Relaxed crystal structures

Mn5As4 (P-43m), relaxed in r2SCAN:
{"group": "P-43m", "cell": {"a": 5.822}, "sites": [["Mn", "1a", 0, 0, 0], ["Mn", "3c", 0, 0.5, 0.5], ["Mn", "1b", 0.5, 0.5, 0.5], ["As", "4e", 0.2523, 0.2523, 0.2523]]}

Mn5As3 (Imm2), relaxed in r2SCAN:
{"group": "Imm2", "cell": {"a": 4.153, "b": 12.544, "c": 5.963}, "sites": [["Mn", "4d", 0, 0.3347, -0.0033], ["Mn", "2a", 0, 0, 0.5091], ["Mn", "4d", 0, 0.3414, 0.5], ["As", "2b", 0, 0.5, 0.7624], ["As", "4d", 0, 0.1717, 0.7447]]}

Mn5As4 (P-43m), relaxed in r2SCAN:
{"group": "P-43m", "cell": {"a": 5.437}, "sites": [["Mn", "1a", 0, 0, 0], ["Mn", "4e", 0.7286, 0.7286, 0.7286], ["As", "4e", 0.2529, 0.2529, 0.2529]]}

MnAs (P63/mmc), relaxed in r2SCAN:
{"group": "P6_3/mmc", "cell": {"a": 3.722, "c": 17.838}, "sites": [["Mn", "2a", 0, 0, 0], ["Mn", "4f", "1/3", "2/3", 0.8335], ["As", "2b", 0, 0, 0.25], ["As", "4f", "1/3", "2/3", 0.0851]]}
